Relaxed structures from a DFT study of these cases:
- the etch reaction Pt(s) + 2 HCl(g) + 2 NH3(g) → PtCl2(NH3)2(g) + H2(g) of bulk Pt (Fm-3m)
- the added Pt atom (originally bonded to 3 Pt) carrying 2 Cl and 2 NH3 on Pt(111) with an adatom
- the added Pt atom (originally bonded to 3 Pt) carrying 2 Cl and 1 NH3 on Pt(111) with an adatom
- the reaction Pt* + 2 HCl(g) + 2 NH3(g) → PtCl2(NH3)2(g) + H2(g) at the added Pt atom (originally bonded to 3 Pt) on Pt(111) with an adatom
- the reaction PtCl2(NH3)* + NH3(g) → PtCl2(NH3)2* at the added Pt atom (originally bonded to 3 Pt) on Pt(111) with an adatom
- the reaction PtCl2(NH3)2* → PtCl2(NH3)2(g) at the added Pt atom (originally bonded to 3 Pt) on Pt(111) with an adatom

They can include metastable forms and reference structures, such as a clean host or a free molecule. Learned potentials proposed many of the starting structures, and made any amorphous part.

A slab (Pt76), relaxed in r2SCAN+rVV10 with the first 25 atoms held:
76
Lattice="13.878 0 0 6.939 12.0187 0 0 0 27.5" pbc="T T F"
Pt 1.388 0.801 6
Pt 4.163 0.801 6
Pt 6.939 0.801 6
Pt 9.715 0.801 6
Pt 12.49 0.801 6
Pt 2.776 3.205 6
Pt 5.551 3.205 6
Pt 8.327 3.205 6
Pt 11.102 3.205 6
Pt 13.878 3.205 6
Pt 4.163 5.609 6
Pt 6.939 5.609 6
Pt 9.715 5.609 6
Pt 12.49 5.609 6
Pt 15.266 5.609 6
Pt 5.551 8.012 6
Pt 8.327 8.012 6
Pt 11.102 8.012 6
Pt 13.878 8.012 6
Pt 16.654 8.012 6
Pt 6.939 10.416 6
Pt 9.715 10.416 6
Pt 12.49 10.416 6
Pt 15.266 10.416 6
Pt 18.041 10.416 6
Pt 2.777 1.603 8.291
Pt 5.546 1.599 8.288
Pt 8.327 1.6 8.287
Pt 11.101 1.6 8.287
Pt 13.884 1.599 8.288
Pt 4.159 4.002 8.288
Pt 6.923 3.996 8.313
Pt 9.715 4.011 8.299
Pt 12.506 3.995 8.314
Pt 15.271 4.002 8.288
Pt 5.55 6.41 8.287
Pt 8.332 6.407 8.298
Pt 11.099 6.407 8.299
Pt 13.879 6.411 8.287
Pt 16.653 6.408 8.287
Pt 6.937 8.812 8.287
Pt 9.714 8.832 8.313
Pt 12.492 8.812 8.287
Pt 15.271 8.816 8.292
Pt 18.038 8.815 8.292
Pt 8.327 11.224 8.288
Pt 11.102 11.223 8.288
Pt 13.877 11.216 8.287
Pt 16.654 11.212 8.292
Pt 19.431 11.217 8.288
Pt 2.776 0.014 10.594
Pt 1.402 2.394 10.594
Pt 4.15 2.394 10.595
Pt 6.906 2.355 10.59
Pt 9.715 2.374 10.563
Pt 12.523 2.355 10.59
Pt 8.202 4.734 10.555
Pt 11.228 4.733 10.555
Pt 2.776 4.807 10.584
Pt 5.495 4.8 10.591
Pt 13.935 4.801 10.59
Pt 6.915 7.224 10.563
Pt 12.516 7.224 10.564
Pt 15.276 7.219 10.585
Pt 18.032 7.218 10.585
Pt 9.715 7.354 10.555
Pt 13.891 9.617 10.585
Pt 16.654 9.613 10.602
Pt 19.417 9.617 10.585
Pt 8.303 9.665 10.589
Pt 11.127 9.665 10.59
Pt 6.938 12.016 10.585
Pt 12.492 12.016 10.584
Pt 15.269 12.004 10.584
Pt 18.039 12.004 10.586
Pt 9.715 5.607 12.38

A slab (Pt76, net moment 18.9 μB), relaxed in r2SCAN+rVV10 with the first 25 atoms held:
76
Lattice="13.878 0 0 6.939 12.0187 0 0 0 27.5" pbc="T T F"
Pt 1.388 0.801 6
Pt 4.163 0.801 6
Pt 6.939 0.801 6
Pt 9.715 0.801 6
Pt 12.49 0.801 6
Pt 2.776 3.205 6
Pt 5.551 3.205 6
Pt 8.327 3.205 6
Pt 11.102 3.205 6
Pt 13.878 3.205 6
Pt 4.163 5.609 6
Pt 6.939 5.609 6
Pt 9.715 5.609 6
Pt 12.49 5.609 6
Pt 15.266 5.609 6
Pt 5.551 8.012 6
Pt 8.327 8.012 6
Pt 11.102 8.012 6
Pt 13.878 8.012 6
Pt 16.654 8.012 6
Pt 6.939 10.416 6
Pt 9.715 10.416 6
Pt 12.49 10.416 6
Pt 15.266 10.416 6
Pt 18.041 10.416 6
Pt 2.776 1.602 8.282
Pt 5.548 1.604 8.283
Pt 8.325 1.615 8.284
Pt 11.103 1.614 8.284
Pt 13.881 1.604 8.284
Pt 4.164 4.001 8.284
Pt 6.936 4.003 8.315
Pt 9.714 4.018 8.303
Pt 12.493 4.003 8.316
Pt 15.265 4 8.284
Pt 5.562 6.401 8.284
Pt 8.338 6.402 8.303
Pt 11.092 6.402 8.303
Pt 13.867 6.401 8.284
Pt 16.653 6.402 8.278
Pt 6.95 8.806 8.283
Pt 9.714 8.816 8.316
Pt 12.478 8.806 8.283
Pt 15.259 8.809 8.278
Pt 18.048 8.808 8.278
Pt 8.331 11.218 8.283
Pt 11.098 11.218 8.283
Pt 13.873 11.219 8.278
Pt 16.654 11.223 8.278
Pt 19.435 11.219 8.279
Pt 0.002 -0.001 10.569
Pt 2.775 0.014 10.584
Pt 5.548 -0.001 10.568
Pt 1.402 2.393 10.585
Pt 4.149 2.393 10.584
Pt 6.904 2.355 10.588
Pt 9.715 2.38 10.562
Pt 12.525 2.355 10.589
Pt 8.202 4.733 10.569
Pt 11.227 4.732 10.569
Pt 2.775 4.801 10.57
Pt 5.494 4.797 10.589
Pt 13.936 4.797 10.589
Pt 6.92 7.219 10.561
Pt 12.508 7.219 10.562
Pt 15.273 7.215 10.565
Pt 18.034 7.214 10.563
Pt 9.714 7.352 10.568
Pt 13.887 9.615 10.563
Pt 16.653 9.612 10.558
Pt 19.42 9.615 10.563
Pt 8.304 9.665 10.587
Pt 11.125 9.666 10.587
Pt 15.268 12.007 10.563
Pt 18.039 12.006 10.565
Pt 9.715 5.607 12.397

A slab (Cl2H3NPt76, net moment 14.3 μB), relaxed in r2SCAN+rVV10 with the first 25 atoms held:
82
Lattice="13.878 0 0 6.939 12.0187 0 0 0 27.5" pbc="T T F"
Pt 1.388 0.801 6
Pt 4.163 0.801 6
Pt 6.939 0.801 6
Pt 9.715 0.801 6
Pt 12.49 0.801 6
Pt 2.776 3.205 6
Pt 5.551 3.205 6
Pt 8.327 3.205 6
Pt 11.102 3.205 6
Pt 13.878 3.205 6
Pt 4.163 5.609 6
Pt 6.939 5.609 6
Pt 9.715 5.609 6
Pt 12.49 5.609 6
Pt 15.266 5.609 6
Pt 5.551 8.012 6
Pt 8.327 8.012 6
Pt 11.102 8.012 6
Pt 13.878 8.012 6
Pt 16.654 8.012 6
Pt 6.939 10.416 6
Pt 9.715 10.416 6
Pt 12.49 10.416 6
Pt 15.266 10.416 6
Pt 18.041 10.416 6
Pt 2.776 1.405 8.287
Pt 5.564 1.388 8.294
Pt 8.335 1.384 8.303
Pt 11.095 1.384 8.302
Pt 13.866 1.388 8.294
Pt 4.173 3.8 8.281
Pt 6.945 3.758 8.331
Pt 9.715 3.788 8.301
Pt 12.486 3.759 8.331
Pt 15.256 3.799 8.281
Pt 8.32 6.174 8.278
Pt 11.11 6.174 8.279
Pt 16.654 6.192 8.275
Pt 6.941 8.587 8.302
Pt 9.715 8.637 8.271
Pt 12.488 8.587 8.303
Pt 15.262 8.577 8.294
Pt 18.045 8.578 8.293
Pt 8.318 11.024 8.28
Pt 11.111 11.024 8.281
Pt 13.884 10.992 8.29
Pt 16.653 10.995 8.291
Pt 19.424 10.992 8.29
Pt 5.6 6.181 8.386
Pt 13.829 6.181 8.386
Pt 9.715 6.906 10.415
Pt 1.394 1.932 10.595
Pt 4.159 1.934 10.594
Pt 6.934 1.907 10.628
Pt 9.713 1.912 10.616
Pt 12.495 1.907 10.628
Pt 2.776 4.331 10.585
Pt 5.522 4.298 10.607
Pt 8.272 4.286 10.606
Pt 11.157 4.283 10.608
Pt 13.909 4.297 10.608
Pt 4.14 6.736 10.595
Pt 15.29 6.735 10.596
Pt 16.653 9.146 10.589
Pt 5.536 9.157 10.584
Pt 8.31 9.233 10.561
Pt 11.12 9.234 10.562
Pt 13.893 9.155 10.586
Pt 15.272 11.547 10.599
Pt 18.033 11.546 10.598
Pt 6.922 11.57 10.592
Pt 9.716 11.592 10.582
Pt 12.508 11.569 10.593
Pt 6.909 6.716 10.736
Pt 12.519 6.714 10.736
Pt 9.714 5.398 12.421
Cl 7.579 6.684 13.013
Cl 11.856 6.678 13.014
H 9.342 3.057 13.532
N 9.726 3.905 13.943
H 10.676 3.709 14.24
H 9.17 4.155 14.754

A slab (Cl2H3NPt76), relaxed in r2SCAN+rVV10 with the first 25 atoms held:
82
Lattice="13.878 0 0 6.939 12.0187 0 0 0 27.5" pbc="T T F"
Pt 1.388 0.801 6
Pt 4.163 0.801 6
Pt 6.939 0.801 6
Pt 9.715 0.801 6
Pt 12.49 0.801 6
Pt 2.776 3.205 6
Pt 5.551 3.205 6
Pt 8.327 3.205 6
Pt 11.102 3.205 6
Pt 13.878 3.205 6
Pt 4.163 5.609 6
Pt 6.939 5.609 6
Pt 9.715 5.609 6
Pt 12.49 5.609 6
Pt 15.266 5.609 6
Pt 5.551 8.012 6
Pt 8.327 8.012 6
Pt 11.102 8.012 6
Pt 13.878 8.012 6
Pt 16.654 8.012 6
Pt 6.939 10.416 6
Pt 9.715 10.416 6
Pt 12.49 10.416 6
Pt 15.266 10.416 6
Pt 18.041 10.416 6
Pt 2.584 1.68 8.298
Pt 5.342 1.684 8.297
Pt 8.114 1.683 8.289
Pt 10.904 1.685 8.291
Pt 13.696 1.686 8.291
Pt 3.959 4.083 8.288
Pt 6.746 4.092 8.312
Pt 9.536 4.088 8.306
Pt 12.315 4.085 8.297
Pt 15.073 4.081 8.291
Pt 5.347 6.498 8.317
Pt 8.15 6.498 8.313
Pt 10.918 6.496 8.304
Pt 13.68 6.505 8.294
Pt 16.442 6.485 8.29
Pt 6.725 8.892 8.309
Pt 9.51 8.891 8.333
Pt 12.294 8.91 8.292
Pt 15.065 8.907 8.298
Pt 17.827 8.905 8.296
Pt 8.131 11.3 8.285
Pt 10.896 11.292 8.299
Pt 13.669 11.307 8.299
Pt 16.446 11.308 8.295
Pt 19.232 11.315 8.289
Pt 2.37 0.183 10.605
Pt 5.131 0.174 10.607
Pt 7.896 0.174 10.613
Pt 10.676 0.177 10.604
Pt 13.472 0.18 10.6
Pt 9.292 2.541 10.565
Pt 12.108 2.543 10.576
Pt 3.74 2.569 10.613
Pt 6.501 2.558 10.611
Pt 14.868 2.573 10.606
Pt 7.847 4.933 10.587
Pt 5.084 4.961 10.584
Pt 10.747 4.957 10.591
Pt 13.525 4.987 10.58
Pt 16.237 4.983 10.605
Pt 6.46 7.417 10.619
Pt 12.114 7.42 10.574
Pt 14.855 7.411 10.61
Pt 17.576 7.402 10.584
Pt 7.925 9.828 10.569
Pt 10.696 9.8 10.612
Pt 13.468 9.81 10.615
Pt 16.222 9.812 10.614
Pt 18.984 9.836 10.58
Pt 9.318 7.401 10.657
Cl 10.714 5.09 12.944
Pt 8.682 6.157 12.856
Cl 6.733 7.359 12.959
H 7.499 4.054 13.859
N 7.93 4.817 14.378
H 8.662 4.428 14.964
H 7.221 5.242 14.967

A slab (Cl2H3NPt76, net moment 17.3 μB), relaxed in r2SCAN+rVV10 with the first 25 atoms held:
82
Lattice="13.878 0 0 6.939 12.0187 0 0 0 27.5" pbc="T T F"
Pt 1.388 0.801 6
Pt 4.163 0.801 6
Pt 6.939 0.801 6
Pt 9.715 0.801 6
Pt 12.49 0.801 6
Pt 2.776 3.205 6
Pt 5.551 3.205 6
Pt 8.327 3.205 6
Pt 11.102 3.205 6
Pt 13.878 3.205 6
Pt 4.163 5.609 6
Pt 6.939 5.609 6
Pt 9.715 5.609 6
Pt 12.49 5.609 6
Pt 15.266 5.609 6
Pt 5.551 8.012 6
Pt 8.327 8.012 6
Pt 11.102 8.012 6
Pt 13.878 8.012 6
Pt 16.654 8.012 6
Pt 6.939 10.416 6
Pt 9.715 10.416 6
Pt 12.49 10.416 6
Pt 15.266 10.416 6
Pt 18.041 10.416 6
Pt 2.562 1.691 8.292
Pt 5.331 1.705 8.29
Pt 8.101 1.713 8.285
Pt 10.881 1.704 8.291
Pt 13.669 1.697 8.288
Pt 3.953 4.098 8.287
Pt 6.74 4.116 8.323
Pt 9.516 4.109 8.321
Pt 12.282 4.096 8.302
Pt 15.051 4.089 8.288
Pt 5.342 6.497 8.327
Pt 8.131 6.495 8.328
Pt 10.889 6.493 8.314
Pt 13.655 6.5 8.293
Pt 16.431 6.486 8.286
Pt 6.715 8.882 8.31
Pt 9.481 8.878 8.334
Pt 12.261 8.899 8.286
Pt 15.047 8.904 8.287
Pt 17.825 8.896 8.29
Pt 8.106 11.296 8.281
Pt 10.87 11.291 8.287
Pt 13.651 11.314 8.288
Pt 16.433 11.317 8.286
Pt 19.214 11.316 8.284
Pt 2.327 0.195 10.589
Pt 5.092 0.186 10.583
Pt 7.864 0.185 10.586
Pt 10.642 0.19 10.592
Pt 13.431 0.192 10.588
Pt 3.696 2.575 10.602
Pt 6.459 2.562 10.616
Pt 9.248 2.554 10.58
Pt 12.061 2.56 10.584
Pt 14.82 2.585 10.6
Pt 7.805 4.935 10.623
Pt 5.045 4.955 10.604
Pt 10.697 4.966 10.617
Pt 13.479 4.999 10.584
Pt 16.198 4.989 10.598
Pt 6.426 7.411 10.629
Pt 12.077 7.431 10.578
Pt 14.821 7.417 10.594
Pt 17.548 7.406 10.582
Pt 7.892 9.838 10.572
Pt 10.662 9.815 10.601
Pt 13.433 9.82 10.586
Pt 16.196 9.816 10.587
Pt 18.957 9.84 10.572
Pt 9.284 7.412 10.67
Pt 8.654 6.191 12.881
Cl 10.687 5.126 12.975
Cl 6.707 7.397 12.975
H 7.481 4.112 13.93
N 7.918 4.882 14.433
H 8.656 4.502 15.017
H 7.215 5.316 15.021

A slab (Cl2H3NPt76), relaxed in r2SCAN+rVV10 with the first 25 atoms held:
82
Lattice="13.878 0 0 6.939 12.0187 0 0 0 27.5" pbc="T T F"
Pt 1.388 0.801 6
Pt 4.163 0.801 6
Pt 6.939 0.801 6
Pt 9.715 0.801 6
Pt 12.49 0.801 6
Pt 2.776 3.205 6
Pt 5.551 3.205 6
Pt 8.327 3.205 6
Pt 11.102 3.205 6
Pt 13.878 3.205 6
Pt 4.163 5.609 6
Pt 6.939 5.609 6
Pt 9.715 5.609 6
Pt 12.49 5.609 6
Pt 15.266 5.609 6
Pt 5.551 8.012 6
Pt 8.327 8.012 6
Pt 11.102 8.012 6
Pt 13.878 8.012 6
Pt 16.654 8.012 6
Pt 6.939 10.416 6
Pt 9.715 10.416 6
Pt 12.49 10.416 6
Pt 15.266 10.416 6
Pt 18.041 10.416 6
Pt 2.921 1.694 8.297
Pt 5.708 1.696 8.299
Pt 8.489 1.691 8.298
Pt 11.267 1.695 8.294
Pt 14.028 1.69 8.29
Pt 4.308 4.09 8.292
Pt 7.077 4.075 8.295
Pt 9.874 4.084 8.301
Pt 15.417 4.087 8.297
Pt 5.679 6.495 8.295
Pt 8.475 6.496 8.256
Pt 11.306 6.492 8.266
Pt 14.072 6.505 8.298
Pt 16.813 6.499 8.299
Pt 7.086 8.913 8.301
Pt 9.887 8.949 8.265
Pt 12.676 8.921 8.28
Pt 15.444 8.916 8.299
Pt 18.199 8.91 8.298
Pt 11.281 11.338 8.298
Pt 14.055 11.321 8.299
Pt 16.819 11.313 8.301
Pt 19.591 11.314 8.294
Pt 12.638 4.119 8.382
Pt 8.499 11.29 8.382
Pt 10.118 7.445 10.404
Pt 8.594 4.931 10.538
Pt 7.179 7.382 10.537
Pt 0.332 0.209 10.607
Pt 3.135 0.216 10.607
Pt 5.909 0.199 10.612
Pt 8.677 0.189 10.619
Pt 11.443 0.197 10.609
Pt 1.722 2.597 10.609
Pt 4.487 2.591 10.605
Pt 7.255 2.558 10.615
Pt 10.047 2.57 10.587
Pt 12.837 2.588 10.606
Pt 3.098 4.995 10.605
Pt 5.829 4.97 10.596
Pt 14.244 5.011 10.607
Pt 4.454 7.409 10.616
Pt 12.889 7.446 10.573
Pt 15.616 7.422 10.612
Pt 5.861 9.821 10.587
Pt 11.505 9.844 10.573
Pt 14.253 9.832 10.615
Pt 16.992 9.825 10.619
Pt 11.469 5.011 10.726
Pt 8.686 9.831 10.727
Pt 8.806 6.689 12.415
Cl 10.926 5.459 12.995
Cl 8.809 9.136 12.996
H 6.634 5.602 13.374
N 7.464 5.904 13.883
H 7.858 5.096 14.354
H 7.188 6.59 14.577

A slab (Cl2H3NPt76, net moment 14.5 μB), relaxed in r2SCAN+rVV10 with the first 25 atoms held:
82
Lattice="13.878 0 0 6.939 12.0187 0 0 0 27.5" pbc="T T F"
Pt 1.388 0.801 6
Pt 4.163 0.801 6
Pt 6.939 0.801 6
Pt 9.715 0.801 6
Pt 12.49 0.801 6
Pt 2.776 3.205 6
Pt 5.551 3.205 6
Pt 8.327 3.205 6
Pt 11.102 3.205 6
Pt 13.878 3.205 6
Pt 4.163 5.609 6
Pt 6.939 5.609 6
Pt 9.715 5.609 6
Pt 12.49 5.609 6
Pt 15.266 5.609 6
Pt 5.551 8.012 6
Pt 8.327 8.012 6
Pt 11.102 8.012 6
Pt 13.878 8.012 6
Pt 16.654 8.012 6
Pt 6.939 10.416 6
Pt 9.715 10.416 6
Pt 12.49 10.416 6
Pt 15.266 10.416 6
Pt 18.041 10.416 6
Pt 2.924 1.698 8.297
Pt 5.708 1.708 8.295
Pt 8.494 1.713 8.291
Pt 11.277 1.716 8.287
Pt 14.04 1.697 8.291
Pt 4.316 4.095 8.296
Pt 7.082 4.093 8.298
Pt 9.874 4.107 8.306
Pt 15.422 4.088 8.297
Pt 5.697 6.492 8.299
Pt 8.48 6.499 8.267
Pt 11.292 6.492 8.269
Pt 14.062 6.497 8.294
Pt 16.823 6.493 8.296
Pt 7.107 8.901 8.306
Pt 9.882 8.937 8.268
Pt 12.661 8.911 8.278
Pt 15.444 8.906 8.286
Pt 18.221 8.901 8.29
Pt 11.27 11.334 8.294
Pt 14.048 11.325 8.285
Pt 16.832 11.319 8.286
Pt 19.615 11.311 8.287
Pt 12.638 4.13 8.388
Pt 8.508 11.284 8.388
Pt 10.119 7.446 10.416
Pt 0.344 0.22 10.608
Pt 3.144 0.221 10.608
Pt 5.915 0.203 10.596
Pt 8.689 0.196 10.587
Pt 11.459 0.206 10.585
Pt 1.73 2.602 10.615
Pt 4.496 2.596 10.606
Pt 7.266 2.561 10.61
Pt 10.066 2.574 10.584
Pt 12.851 2.592 10.608
Pt 8.598 4.931 10.554
Pt 3.107 5 10.608
Pt 5.835 4.974 10.609
Pt 14.253 5.017 10.609
Pt 4.462 7.417 10.611
Pt 7.182 7.386 10.554
Pt 12.892 7.445 10.572
Pt 15.622 7.425 10.598
Pt 5.876 9.834 10.584
Pt 11.506 9.847 10.572
Pt 14.257 9.834 10.582
Pt 17.005 9.829 10.587
Pt 11.478 5.012 10.732
Pt 8.692 9.838 10.732
Pt 8.813 6.691 12.429
Cl 10.933 5.464 13.005
Cl 8.822 9.141 13.006
H 6.655 5.58 13.393
N 7.475 5.908 13.903
H 7.88 5.118 14.395
H 7.18 6.604 14.579

A slab (Cl2H6N2Pt76), relaxed in r2SCAN+rVV10 with the first 25 atoms held:
86
Lattice="13.878 0 0 6.939 12.0187 0 0 0 27.5" pbc="T T F"
Pt 1.388 0.801 6
Pt 4.163 0.801 6
Pt 6.939 0.801 6
Pt 9.715 0.801 6
Pt 12.49 0.801 6
Pt 2.776 3.205 6
Pt 5.551 3.205 6
Pt 8.327 3.205 6
Pt 11.102 3.205 6
Pt 13.878 3.205 6
Pt 4.163 5.609 6
Pt 6.939 5.609 6
Pt 9.715 5.609 6
Pt 12.49 5.609 6
Pt 15.266 5.609 6
Pt 5.551 8.012 6
Pt 8.327 8.012 6
Pt 11.102 8.012 6
Pt 13.878 8.012 6
Pt 16.654 8.012 6
Pt 6.939 10.416 6
Pt 9.715 10.416 6
Pt 12.49 10.416 6
Pt 15.266 10.416 6
Pt 18.041 10.416 6
Pt 2.957 1.705 8.293
Pt 5.721 1.698 8.312
Pt 8.493 1.706 8.313
Pt 11.304 1.69 8.278
Pt 14.071 1.708 8.291
Pt 4.345 4.11 8.296
Pt 7.114 4.098 8.312
Pt 9.903 4.114 8.265
Pt 12.68 4.128 8.338
Pt 15.456 4.114 8.294
Pt 5.737 6.523 8.292
Pt 8.505 6.539 8.278
Pt 11.305 6.512 8.336
Pt 14.084 6.528 8.305
Pt 16.852 6.522 8.298
Pt 7.126 8.94 8.299
Pt 9.903 8.926 8.29
Pt 12.68 8.922 8.295
Pt 15.464 8.928 8.298
Pt 18.238 8.925 8.304
Pt 8.52 11.328 8.302
Pt 11.283 11.32 8.294
Pt 14.06 11.32 8.295
Pt 16.847 11.319 8.292
Pt 19.634 11.315 8.3
Pt 10.13 2.61 10.502
Pt 8.716 5.06 10.502
Pt 0.391 0.215 10.61
Pt 3.155 0.216 10.603
Pt 5.921 0.192 10.591
Pt 8.721 0.183 10.58
Pt 11.5 0.202 10.597
Pt 1.776 2.621 10.603
Pt 4.518 2.623 10.591
Pt 12.908 2.605 10.59
Pt 3.166 5.038 10.608
Pt 14.309 5.037 10.6
Pt 5.909 5.052 10.581
Pt 4.553 7.446 10.616
Pt 7.315 7.45 10.596
Pt 15.673 7.443 10.61
Pt 10.102 7.468 10.588
Pt 12.907 7.464 10.601
Pt 5.943 9.838 10.623
Pt 8.711 9.842 10.608
Pt 11.489 9.837 10.604
Pt 14.277 9.833 10.608
Pt 17.055 9.829 10.617
Pt 7.314 2.616 10.67
Pt 11.541 5.056 10.702
H 9.889 1.232 12.977
H 11.301 2.052 13.032
H 7.39 5.536 12.969
H 8.801 6.357 13.036
Cl 7.349 2.638 13.103
Cl 11.331 4.946 13.123
Pt 9.34 3.792 13.221
N 10.366 2.008 13.445
N 8.298 5.565 13.444
H 10.451 1.794 14.437
H 8.147 5.743 14.435

A slab (Cl2H6N2Pt76, net moment 18 μB), relaxed in r2SCAN+rVV10 with the first 25 atoms held:
86
Lattice="13.878 0 0 6.939 12.0187 0 0 0 27.5" pbc="T T F"
Pt 1.388 0.801 6
Pt 4.163 0.801 6
Pt 6.939 0.801 6
Pt 9.715 0.801 6
Pt 12.49 0.801 6
Pt 2.776 3.205 6
Pt 5.551 3.205 6
Pt 8.327 3.205 6
Pt 11.102 3.205 6
Pt 13.878 3.205 6
Pt 4.163 5.609 6
Pt 6.939 5.609 6
Pt 9.715 5.609 6
Pt 12.49 5.609 6
Pt 15.266 5.609 6
Pt 5.551 8.012 6
Pt 8.327 8.012 6
Pt 11.102 8.012 6
Pt 13.878 8.012 6
Pt 16.654 8.012 6
Pt 6.939 10.416 6
Pt 9.715 10.416 6
Pt 12.49 10.416 6
Pt 15.266 10.416 6
Pt 18.041 10.416 6
Pt 2.962 1.709 8.287
Pt 5.734 1.707 8.315
Pt 8.501 1.717 8.318
Pt 11.302 1.704 8.284
Pt 14.065 1.716 8.286
Pt 4.354 4.11 8.295
Pt 7.125 4.097 8.318
Pt 9.906 4.114 8.266
Pt 12.677 4.128 8.343
Pt 15.454 4.114 8.291
Pt 5.752 6.514 8.285
Pt 8.517 6.529 8.283
Pt 11.305 6.505 8.342
Pt 14.072 6.519 8.3
Pt 16.851 6.519 8.29
Pt 7.133 8.934 8.293
Pt 9.909 8.917 8.285
Pt 12.68 8.92 8.291
Pt 15.461 8.927 8.29
Pt 18.24 8.926 8.295
Pt 8.52 11.329 8.296
Pt 11.289 11.324 8.288
Pt 14.065 11.328 8.294
Pt 16.846 11.337 8.285
Pt 19.631 11.322 8.293
Pt 10.134 2.623 10.518
Pt 8.731 5.056 10.519
Pt 0.395 0.214 10.596
Pt 3.163 0.219 10.59
Pt 5.93 0.197 10.59
Pt 8.727 0.186 10.583
Pt 11.5 0.209 10.593
Pt 1.781 2.621 10.593
Pt 4.526 2.627 10.591
Pt 12.914 2.602 10.597
Pt 3.171 5.037 10.596
Pt 14.31 5.038 10.6
Pt 5.914 5.054 10.584
Pt 4.557 7.446 10.594
Pt 7.322 7.444 10.591
Pt 15.673 7.442 10.592
Pt 10.102 7.474 10.593
Pt 12.91 7.465 10.599
Pt 5.946 9.838 10.606
Pt 8.714 9.843 10.593
Pt 11.492 9.841 10.592
Pt 14.28 9.837 10.595
Pt 17.059 9.833 10.594
Pt 7.318 2.619 10.677
Pt 11.546 5.059 10.709
H 9.893 1.234 12.988
H 11.308 2.05 13.043
H 7.4 5.54 12.984
H 8.812 6.361 13.045
Cl 7.358 2.641 13.123
Cl 11.343 4.946 13.14
Pt 9.349 3.794 13.234
N 10.373 2.009 13.457
N 8.31 5.57 13.456
H 10.457 1.794 14.448
H 8.162 5.749 14.447

A slab (Cl2H6N2Pt76), relaxed in r2SCAN+rVV10 with the first 25 atoms held:
86
Lattice="13.878 0 0 6.939 12.0187 0 0 0 27.5" pbc="T T F"
Pt 1.388 0.801 6
Pt 4.163 0.801 6
Pt 6.939 0.801 6
Pt 9.715 0.801 6
Pt 12.49 0.801 6
Pt 2.776 3.205 6
Pt 5.551 3.205 6
Pt 8.327 3.205 6
Pt 11.102 3.205 6
Pt 13.878 3.205 6
Pt 4.163 5.609 6
Pt 6.939 5.609 6
Pt 9.715 5.609 6
Pt 12.49 5.609 6
Pt 15.266 5.609 6
Pt 5.551 8.012 6
Pt 8.327 8.012 6
Pt 11.102 8.012 6
Pt 13.878 8.012 6
Pt 16.654 8.012 6
Pt 6.939 10.416 6
Pt 9.715 10.416 6
Pt 12.49 10.416 6
Pt 15.266 10.416 6
Pt 18.041 10.416 6
Pt 2.943 1.721 8.305
Pt 5.72 1.718 8.302
Pt 8.501 1.713 8.301
Pt 11.278 1.717 8.294
Pt 14.05 1.721 8.3
Pt 4.321 4.108 8.286
Pt 7.107 4.11 8.291
Pt 9.876 4.117 8.296
Pt 12.661 4.11 8.282
Pt 15.433 4.111 8.303
Pt 5.699 6.513 8.286
Pt 8.483 6.528 8.322
Pt 11.277 6.527 8.302
Pt 14.052 6.511 8.287
Pt 16.813 6.514 8.288
Pt 7.105 8.91 8.337
Pt 9.894 8.912 8.339
Pt 12.67 8.936 8.295
Pt 15.435 8.931 8.294
Pt 18.201 8.935 8.291
Pt 8.491 11.335 8.281
Pt 11.266 11.342 8.287
Pt 14.047 11.342 8.299
Pt 16.822 11.342 8.3
Pt 19.597 11.339 8.287
Pt 5.855 5.006 10.546
Pt 11.479 5.011 10.547
Pt 3.124 0.249 10.607
Pt 5.901 0.238 10.615
Pt 8.671 0.23 10.619
Pt 11.442 0.242 10.61
Pt 0.341 0.251 10.602
Pt 1.728 2.634 10.612
Pt 4.499 2.628 10.613
Pt 7.268 2.605 10.614
Pt 10.055 2.601 10.61
Pt 12.834 2.628 10.61
Pt 3.104 5.029 10.598
Pt 8.684 4.995 10.572
Pt 14.228 5.032 10.604
Pt 4.454 7.447 10.567
Pt 12.885 7.449 10.572
Pt 15.611 7.447 10.597
Pt 5.866 9.894 10.582
Pt 8.671 9.902 10.568
Pt 11.478 9.893 10.585
Pt 14.236 9.86 10.603
Pt 16.989 9.861 10.604
Pt 7.223 7.483 10.652
Pt 10.11 7.487 10.657
H 7.32 3.424 12.871
H 10.047 3.444 12.894
Cl 7.028 7.207 13.027
Cl 10.246 7.244 13.038
H 6.289 4.594 13.347
H 11.046 4.653 13.33
Pt 8.656 5.61 13.315
N 7.196 4.178 13.572
N 10.154 4.217 13.576
H 7.146 3.777 14.505
H 10.228 3.839 14.517
